Relaxed structures from a DFT study of AlMe2Cl adsorbed on bare α-Al2O3(0001)

They can include metastable forms and reference structures, such as a clean host or a free molecule. Learned potentials proposed many of the starting structures, and made any amorphous part.

A slab (Al57C2ClH6O84), relaxed in r2SCAN+rVV10 with the first 35 atoms held:
150
Lattice="12.5758 0 0 -6.2879 10.891 0 0 0 28" pbc="T T F"
Al 0.001 0 5
Al 8.085 1.556 5
Al 3.594 3.112 5
Al -0.897 4.668 5
Al 7.187 6.224 5
Al 2.696 7.78 5
Al -1.796 9.335 5
O 11.002 0.59 5.137
O 1.299 1.069 5.137
O 3.871 1.453 5.137
O 6.511 2.146 5.137
O 9.383 2.625 5.137
O -0.621 3.009 5.137
O 2.019 3.702 5.137
O 4.892 4.181 5.137
O 7.464 4.565 5.137
O -2.472 5.258 5.137
O 0.401 5.737 5.137
O 2.972 6.121 5.137
O 5.612 6.814 5.137
O -4.091 7.293 5.137
O -1.519 7.677 5.137
O 1.121 8.369 5.137
O 3.994 8.848 5.137
O 6.565 9.233 5.137
O -3.37 9.925 5.137
O -0.498 10.404 5.137
O 2.074 10.789 5.137
Al 5.391 1.038 6.002
Al 0.899 2.594 6.002
Al 8.984 4.149 6.002
Al 4.492 5.705 6.002
Al 0.001 7.261 6.002
Al -4.49 8.817 6.002
Al 3.594 10.373 6.002
Al 2.696 0.52 6.275
Al 10.778 2.077 6.283
Al 6.291 3.63 6.285
Al 1.796 5.188 6.285
Al -2.695 6.74 6.283
Al 5.39 8.296 6.284
Al 0.901 9.855 6.284
O 4.28 0.062 7.273
O 6.796 0.558 7.284
O 9.591 0.932 7.286
O -0.22 1.621 7.273
O 2.298 2.123 7.274
O 5.107 2.494 7.276
O 7.874 3.177 7.277
O 10.382 3.675 7.276
O 0.613 4.051 7.287
O 3.376 4.737 7.282
O 5.893 5.232 7.288
O 8.695 5.599 7.279
O -1.109 6.284 7.286
O 1.406 6.784 7.291
O 4.204 7.159 7.292
O 6.968 7.839 7.287
O -3.088 8.332 7.273
O -0.279 8.709 7.277
O 2.479 9.395 7.29
O 4.99 9.89 7.278
O -4.782 10.264 7.272
Al -1.786 9.329 8.146
Al 6.278 10.888 8.146
Al 8.088 1.567 8.185
Al 3.597 3.124 8.158
Al -0.908 4.666 8.183
Al 7.194 6.215 8.187
Al 2.697 7.779 8.191
Al 5.421 1.04 8.599
Al 0.883 2.619 8.595
Al 8.982 4.149 8.585
Al 4.499 5.713 8.591
Al 0.009 7.253 8.588
Al -4.505 8.789 8.59
Al 3.582 10.373 8.589
O 1.114 0.965 9.419
O 3.869 1.671 9.42
O -3.187 9.809 9.415
O 8.365 0.102 9.495
O 11.174 0.477 9.466
O 6.707 2.044 9.453
O 9.201 2.539 9.486
O -0.628 3.232 9.455
O 2.203 3.56 9.503
O 4.704 4.091 9.476
O 7.478 4.769 9.491
O -2.305 5.146 9.485
O 0.226 5.638 9.497
O 2.992 6.32 9.502
O 5.79 6.713 9.502
O 8.297 7.18 9.463
O -1.504 7.881 9.47
O 1.287 8.254 9.503
O 3.812 8.763 9.5
O 6.585 9.459 9.486
O -0.703 10.303 9.477
Al 2.701 0.515 10.173
Al 10.787 2.085 10.471
Al 6.282 3.612 10.481
Al 1.797 5.155 10.505
Al -2.701 6.747 10.471
Al 5.416 8.312 10.504
Al 0.876 9.88 10.508
Al -0.003 0.022 10.718
Al 3.605 3.085 10.749
Al -1.799 9.335 10.719
Al 8.052 1.549 10.777
Al -0.88 4.651 10.77
Al 7.194 6.248 10.778
Al 2.698 7.782 10.774
O 4.038 0.014 11.585
O 6.902 0.464 11.631
O 9.602 1.142 11.619
O -0.36 1.548 11.554
O 5.113 2.644 11.56
O 7.679 3.08 11.638
O -2.012 3.557 11.633
O 0.635 4.205 11.639
O 3.198 4.596 11.645
O 6.067 5.12 11.627
O 8.711 5.817 11.638
O -1.294 6.193 11.618
O 1.581 6.662 11.64
O 4.228 7.367 11.639
O -2.937 8.253 11.567
O -0.307 8.931 11.64
O 2.291 9.31 11.642
O 5.195 9.81 11.637
O -4.716 10.504 11.603
O 2.47 1.913 11.678
Al 8.983 4.15 11.722
Al 4.484 5.696 11.735
Al 0.004 7.267 11.727
O 6.835 7.793 11.654
Al 3.6 10.376 11.748
Al 0.866 2.59 12.138
Al -4.452 8.822 12.096
Al 5.392 1.067 12.212
Al 2.739 0.415 12.834
C 4.784 1.059 14.134
H -4.491 8.795 14.117
C -3.732 9.616 14.066
Cl 1.237 1.809 14.225
H -2.777 9.119 14.241
H 5.413 1.898 14.466
H 3.826 1.355 14.589
H 5.112 0.168 14.674
H -4.022 10.127 14.989
